Relaxed surfaces of Al2O3 (Cmcm)

Miller indices refer to the conventional cell with roughly a = 2.7 Å, b = 8.9 Å, c = 6.9 Å. A slab's termination, or an adsorbate's site, needn't be the most stable one. Unless it was free, the lattice is the bulk crystal's, which may come from another functional.

A (011) slab (24 Al and 36 O atoms), relaxed in r2SCAN+rVV10 with the first 22 atoms held:
60
Lattice="2.6471 0 0 0 11.2376 0 0 0 29.8918" pbc="T T F"
O 1.324 3.255 12.012
O 0 5.521 12.42
O 1.324 7.934 12.795
O 1.324 10.473 13.269
Al 0 0.506 13.581
Al 0 3.288 13.56
Al 1.324 6.125 13.581
Al 0 8.961 13.602
O 1.324 1.776 13.893
O 1.324 4.315 14.367
O 0 6.728 14.742
O 1.324 8.994 15.15
O 0 0.169 15.525
O 0 2.708 15.999
Al 1.324 1.196 16.332
Al 1.324 3.978 16.311
Al 1.324 6.761 16.29
Al 0 9.597 16.311
O 0 5.249 16.623
O 0 7.788 17.097
O 1.324 10.2 17.472
O 0 1.229 17.88
O 0 9.237 7.166
O 1.324 0.73 7.369
O 1.324 3.774 7.616
Al 1.324 10.177 7.905
O 1.324 6.357 7.995
Al 0 4.781 8.068
Al 0 1.447 8.293
Al 0 7.718 8.275
O 1.324 8.621 9.145
O 0 11.022 9.307
O 1.324 2.09 9.622
O 0 4.531 10.019
O 0 6.958 10.534
Al 0 2.641 10.816
Al 1.324 10.999 10.789
Al 1.324 5.471 10.923
Al 1.324 8.267 10.92
O 0 9.535 11.245
O 0 0.85 11.609
O 1.324 3.634 18.282
O 1.324 6.187 18.646
Al 0 7.455 18.972
Al 0 10.251 18.969
Al 1.324 1.844 19.076
Al 0 4.723 19.103
O 1.324 8.764 19.358
O 1.324 11.191 19.872
O 0 2.394 20.27
O 1.324 4.7 20.585
O 0 7.1 20.747
Al 1.324 3.037 21.599
Al 1.324 8.004 21.617
Al 1.324 10.941 21.824
O 0 9.364 21.897
Al 0 5.545 21.987
O 0 0.711 22.275
O 0 3.755 22.523
O 1.324 6.485 22.725
